Relaxed structures from a DFT study of these cases:
- bulk tetragonal (P4mm) PbTiO3; stress-free
- bulk fcc Pt; stress-free
- a shorted capacitor of tetragonal (P4mm) PbTiO3 (001) between Pt(001) electrodes; 17 cation planes thick, ending in PbO, fcc Pt strained to fit the film, abrupt single-domain model

They can include metastable forms, forms that only their symmetry keeps from distorting, and reference structures, such as a clean host or a free molecule. Many lattices were held, and may come from another functional. Learned potentials proposed many of the starting structures, and made any amorphous part.

A periodic stack of film and electrode (1 Ca, 25 O, 8 Pb, 10 Pt and 8 Ti atoms), relaxed in r2SCAN+rVV10 with its third lattice vector free:
52
Lattice="3.8785 0 0 0 3.8785 0 0 0 45.314" pbc="T T T"
Pb 0 0 0.024
O 1.939 0 1.728
O 0 1.939 1.728
Ti 1.939 1.939 1.908
O 1.939 1.939 3.744
Pb 0 0 4.003
O 1.939 0 5.743
O 0 1.939 5.743
Ti 1.939 1.939 5.953
O 1.939 1.939 7.787
Pb 0 0 8.037
O 1.939 0 9.776
O 0 1.939 9.776
Ti 1.939 1.939 9.984
O 1.939 1.939 11.819
Pb 0 0 12.069
O 1.939 0 13.807
O 0 1.939 13.807
Ti 1.939 1.939 14.015
O 1.939 1.939 15.851
Pb 0 0 16.101
O 1.939 0 17.839
O 0 1.939 17.839
Ti 1.939 1.939 18.048
O 1.939 1.939 19.884
Pb 0 0 20.136
O 1.939 0 21.878
O 0 1.939 21.878
Ti 1.939 1.939 22.087
O 1.939 1.939 23.923
Pb 0 0 24.178
O 1.939 0 25.928
O 0 1.939 25.928
Ti 1.939 1.939 26.134
O 1.939 1.939 27.968
Pb 0 0 28.216
O 1.939 0 30.048
O 0 1.939 30.048
Ti 1.939 1.939 30.23
Ca 0 0 31.991
O 1.939 1.939 31.997
Pt 1.939 1.939 34.67
Pt 0 0 34.758
Pt 1.939 0 36.708
Pt 0 1.939 36.708
Pt 0 0 38.748
Pt 1.939 1.939 38.692
Pt 1.939 0 40.732
Pt 0 1.939 40.732
Pt 0 0 42.612
Pt 1.939 1.939 42.947
O 1.939 1.939 44.991

A periodic stack of film and electrode (1 Ca, 25 O, 8 Pb, 10 Pt and 8 Ti atoms), relaxed in r2SCAN+rVV10 with its third lattice vector free:
52
Lattice="3.8785 0 0 0 3.8785 0 0 0 46.3805" pbc="T T T"
Ca 0 0 0.223
O 1.939 0 1.6
O 0 1.939 1.6
Ti 1.939 1.939 1.91
O 1.939 1.939 3.695
Pb 0 0 4.109
O 1.939 0 5.739
O 0 1.939 5.739
Ti 1.939 1.939 6.045
O 1.939 1.939 7.829
Pb 0 0 8.238
O 1.939 0 9.867
O 0 1.939 9.867
Ti 1.939 1.939 10.174
O 1.939 1.939 11.958
Pb 0 0 12.368
O 1.939 0 13.997
O 0 1.939 13.997
Ti 1.939 1.939 14.304
O 1.939 1.939 16.088
Pb 0 0 16.498
O 1.939 0 18.129
O 0 1.939 18.129
Ti 1.939 1.939 18.436
O 1.939 1.939 20.221
Pb 0 0 20.633
O 1.939 0 22.266
O 0 1.939 22.266
Ti 1.939 1.939 22.573
O 1.939 1.939 24.359
Pb 0 0 24.775
O 1.939 0 26.41
O 0 1.939 26.41
Ti 1.939 1.939 26.719
O 1.939 1.939 28.504
Pb 0 0 28.925
O 1.939 0 30.559
O 0 1.939 30.559
Ti 1.939 1.939 30.873
O 1.939 1.939 32.669
Pb 0 0 33.103
Pt 0 0 35.771
Pt 1.939 1.939 35.803
Pt 1.939 0 37.783
Pt 0 1.939 37.783
Pt 0 0 39.831
Pt 1.939 1.939 39.757
Pt 1.939 0 41.805
Pt 0 1.939 41.805
Pt 0 0 43.661
Pt 1.939 1.939 44.018
O 1.939 1.939 45.968
